Relaxed point defects in Zn4Se3S (P-43m)

Each is one defect in a periodic cell, named by the atoms that it adds and removes. Nearby atoms may have rearranged, and its site needn't be the most stable one. Unless it was free, the lattice is the bulk crystal's, which may come from another functional.

One interstitial Br atom (BrS6Se18Zn24, charge -1), loosely relaxed in r2SCAN:
49
Lattice="-5.5974 -5.5974 5.5974 -5.5974 5.5974 5.5974 -5.5974 0 -11.1948" pbc="T T T"
Zn -6.972 1.38 -6.944
Se -8.613 -2.467 -5.621
S -5.613 0.035 -5.555
S -11.251 0.099 -5.523
Se -8.399 2.682 -5.496
Zn -9.755 -4.215 -4.276
Zn -7.005 -1.29 -4.231
Zn -4.193 1.372 -4.212
Zn -9.84 1.316 -4.15
Se -11.197 -2.778 -2.774
Se -5.645 -2.794 -2.844
Se -2.783 -0.022 -2.797
Se -11.22 2.882 -2.822
Se -8.429 -0.023 -2.698
Se -5.553 2.601 -2.596
Zn -13.17 1.9 -1.894
Zn -4.326 -1.304 -1.403
Zn -9.769 -1.481 -1.279
Zn -15.217 -1.223 -1.312
Zn -9.877 4.25 -1.263
Zn -7.015 1.288 -1.224
Br -13.04 0.163 -0.285
Se -8.244 -2.982 -0.013
S -5.637 -0.043 0.096
Se -8.421 2.795 0.064
S -10.342 -0.666 0.734
Zn -1.347 -1.256 1.314
Zn -7.093 -1.362 1.421
Zn -4.272 1.398 1.372
Zn -6.93 4.217 1.38
Zn -12.415 -1.523 1.532
Zn -9.738 1.35 1.498
Se -5.626 -2.763 2.781
Se -14.054 -0.095 2.843
Se -2.807 0.054 2.776
Se -5.516 2.882 2.855
Se -8.239 0.083 3.027
Zn -12.548 1.248 4.135
Zn -6.945 -4.238 4.204
Zn -9.758 -1.396 4.232
Zn -4.412 -1.14 4.173
Zn -6.898 1.536 4.346
S -11.236 -0.08 5.494
S -5.567 -5.549 5.566
Se -8.36 -2.844 5.608
Se -8.447 2.941 5.575
Zn -10.034 1.476 6.705
Zn -6.962 -1.353 6.956
Se -8.613 0.09 7.996

One interstitial Br atom (BrS6Se18Zn24, charge +1), loosely relaxed in r2SCAN:
49
Lattice="-5.5974 -5.5974 5.5974 -5.5974 5.5974 5.5974 -5.5974 0 -11.1948" pbc="T T T"
Se -8.454 0.11 -8.316
Zn -6.926 1.187 -6.796
Se -8.431 -2.698 -5.571
S -5.389 -0.079 -5.616
Se -8.196 1.474 -4.373
Zn -6.747 -1.47 -4.306
Zn -10.503 1.386 -4.323
Zn -9.852 -4.123 -4.211
Se -2.769 0.08 -2.843
Se -11.326 2.949 -2.775
Se -11.27 -2.808 -2.739
Se -8.084 -0.211 -2.648
Zn -9.685 4.209 -1.461
Zn -6.944 -4.16 -1.393
Zn -9.933 -1.332 -1.377
Zn -4.208 -1.262 -1.421
Zn -12.664 1.463 -1.363
Zn -6.777 1.409 -1.332
Br -13.776 -1.985 -0.452
Se -8.369 -2.693 -0.066
S -11.108 0.204 -0.08
Se -8.27 2.837 -0.079
S -5.505 0.037 0.037
Zn -9.746 -4.158 1.305
Zn -6.929 -1.297 1.331
Zn -9.688 1.455 1.296
Zn -6.939 4.319 1.316
Zn -1.457 -1.2 1.365
Zn -12.317 -1.067 1.447
Zn -4.254 1.449 1.406
Se -11.104 -2.716 2.749
Se -8.383 0.04 2.743
Se -13.963 0.091 2.747
Se -5.624 -2.738 2.781
Se -11.063 2.77 2.793
Se -5.632 2.884 2.818
Zn -7.039 -4.104 4.219
Zn -9.828 -1.259 4.216
Zn -4.285 -1.314 4.233
Zn -7.059 1.44 4.187
S -5.851 -0.095 5.516
S -5.69 -5.423 5.628
Se -8.49 -2.743 5.598
S -11.196 0.084 5.561
Se -8.386 2.934 5.555
Zn -9.884 1.538 6.837
Zn -7.1 -1.407 7.042
Se -8.46 0.211 8.263
Zn -10.131 -0.938 9.595

One interstitial Br atom (BrS6Se18Zn24, charge +3), loosely relaxed in r2SCAN:
49
Lattice="-5.5974 -5.5974 5.5974 -5.5974 5.5974 5.5974 -5.5974 0 -11.1948" pbc="T T T"
Zn -7.009 1.393 -7.012
Se -8.413 -2.668 -5.846
S -5.556 0.118 -5.639
Se -8.392 2.787 -5.614
Zn -10.199 -4.283 -4.325
Zn -6.914 -1.032 -4.269
Zn -9.816 1.374 -4.252
Br -7.647 -3.654 -3.607
Se -11.212 -2.773 -2.811
Se -13.982 -0.016 -2.791
Se -8.418 0.025 -2.776
Se -2.81 -0.021 -2.812
Se -11.187 2.809 -2.83
Zn -9.821 -1.378 -1.36
Zn -12.496 1.302 -1.445
Zn -6.947 1.387 -1.383
Zn -10.03 4.084 -1.174
Zn -4.132 -1.14 -1.144
Se -8.367 -2.786 0.009
S -11.178 0 0.001
S -5.645 0.063 0.049
Se -8.368 2.815 -0.004
Zn -12.464 -1.475 1.297
Zn -9.745 1.31 1.337
Zn -9.779 -4.195 1.402
Zn -6.953 -1.339 1.389
Zn -4.247 1.389 1.385
Zn -6.938 4.202 1.41
Se -11.156 -2.81 2.813
Se -5.614 -2.812 2.796
Se -8.388 -0.01 2.821
Se -2.806 -0.026 2.804
Se -5.6 2.779 2.823
Se -14.019 -0.271 2.872
Se -10.979 2.897 2.853
Zn -4.485 -1.161 4.123
Zn -6.992 -4.229 4.211
Zn -9.78 -1.406 4.236
Zn -6.99 1.392 4.234
Zn -4.205 4.194 4.197
Zn -12.429 1.323 4.572
S -5.667 5.505 5.509
Se -8.384 -2.839 5.612
S -5.656 0.062 5.64
Se -8.439 2.791 5.597
S -11.098 -0.085 5.683
Zn -6.994 -1.357 6.935
Zn -7 4.203 6.948
Zn -9.792 1.369 7.016

One interstitial Br atom (BrS6Se18Zn24, atomic moments summing to 0.7 μB), loosely relaxed in r2SCAN:
49
Lattice="-5.5974 -5.5974 5.5974 -5.5974 5.5974 5.5974 -5.5974 0 -11.1948" pbc="T T T"
Zn -6.966 1.392 -7.049
S -5.592 0.056 -5.701
Se -8.267 -2.672 -5.601
S -11.188 -0.011 -5.597
Se -8.395 2.787 -5.613
Br -11.188 -4.651 -4.634
Zn -6.85 -1.251 -4.252
Zn -12.513 -1.383 -4.226
Zn -9.826 1.359 -4.249
Zn -9.276 -3.626 -3.657
Se -2.97 -0.036 -2.987
Se -5.628 -2.805 -2.806
Se -13.971 -0.03 -2.775
Se -8.348 0.048 -2.814
Se -11.205 2.798 -2.844
Se -11.13 -2.476 -2.5
Zn -4.241 -1.41 -1.411
Zn -12.537 1.368 -1.357
Zn -6.918 1.383 -1.379
Zn -9.848 4.245 -1.404
Zn -9.694 -1.119 -1.15
S -5.592 -0.061 -0.072
Se -8.43 2.764 -0.054
Se -8.329 -2.766 0.02
S -11.203 0.104 0.095
Zn -4.172 1.239 1.229
Zn -9.893 -4.164 1.252
Zn -12.566 -1.337 1.336
Zn -7.01 4.151 1.349
Zn -6.889 -1.369 1.394
Zn -9.794 1.405 1.427
Se -5.606 2.582 2.608
Se -5.596 -2.854 2.841
Se -11.196 -2.773 2.766
Se -2.801 -0.069 2.76
Se -8.392 -0.039 2.788
Se -13.887 0.012 2.894
Zn -4.184 4.015 4.029
Zn -7.105 -4.327 4.058
Zn -9.826 -1.385 4.242
Zn -4.249 -1.365 4.246
Zn -6.965 1.323 4.215
Zn -12.468 1.344 4.327
S -6.2 4.768 4.784
Se -8.37 -2.821 5.556
S -11.206 -0.095 5.642
Se -8.577 2.595 5.557
Zn -7.108 4.023 6.87
Zn -9.904 1.238 7.027

One interstitial Br atom (BrS6Se18Zn24, charge +2, atomic moments summing to 0.7 μB), loosely relaxed in r2SCAN:
49
Lattice="-5.5974 -5.5974 5.5974 -5.5974 5.5974 5.5974 -5.5974 0 -11.1948" pbc="T T T"
Se -8.398 0.119 -8.336
Zn -6.715 1.311 -7.134
Br -8.245 3.256 -5.949
S -5.431 0.031 -5.692
Se -8.401 -2.668 -5.615
Zn -6.755 -1.403 -4.399
Zn -9.821 -4.127 -4.299
Zn -10.477 1.354 -4.345
Se -8.168 1.044 -4.099
Se -11.182 -2.659 -2.897
Se -2.789 0.08 -2.812
Se -11.271 2.95 -2.827
Se -8.022 -0.331 -2.284
Zn -9.692 4.253 -1.472
Zn -6.963 -4.138 -1.396
Zn -4.226 -1.242 -1.374
Zn -12.639 1.48 -1.41
Zn -9.999 -1.394 -1.237
Zn -6.695 1.515 -1.164
S -11.197 0.18 -0.063
Se -8.379 -2.733 0.009
Se -8.34 2.864 -0.049
S -5.475 0.061 0.122
Zn -1.454 -1.217 1.32
Zn -9.779 1.459 1.302
Zn -6.964 4.36 1.314
Zn -9.777 -4.17 1.364
Zn -6.941 -1.279 1.374
Zn -12.418 -1.119 1.407
Zn -4.195 1.494 1.438
Se -13.983 0.123 2.725
Se -8.433 0.075 2.725
Se -11.168 -2.708 2.755
Se -5.609 -2.725 2.779
Se -11.122 2.85 2.782
Se -5.638 2.914 2.777
Zn -7.088 1.499 4.124
Zn -7.003 -4.106 4.206
Zn -4.263 -1.292 4.198
Zn -9.845 -1.234 4.203
S -5.838 -0.026 5.414
S -11.215 0.1 5.546
S -5.661 -5.45 5.602
Se -8.482 -2.732 5.551
Se -8.414 2.913 5.56
Zn -7.116 -1.318 6.915
Zn -9.89 1.505 6.863
Se -8.443 0.17 8.298
Zn -10.068 -1.011 9.623
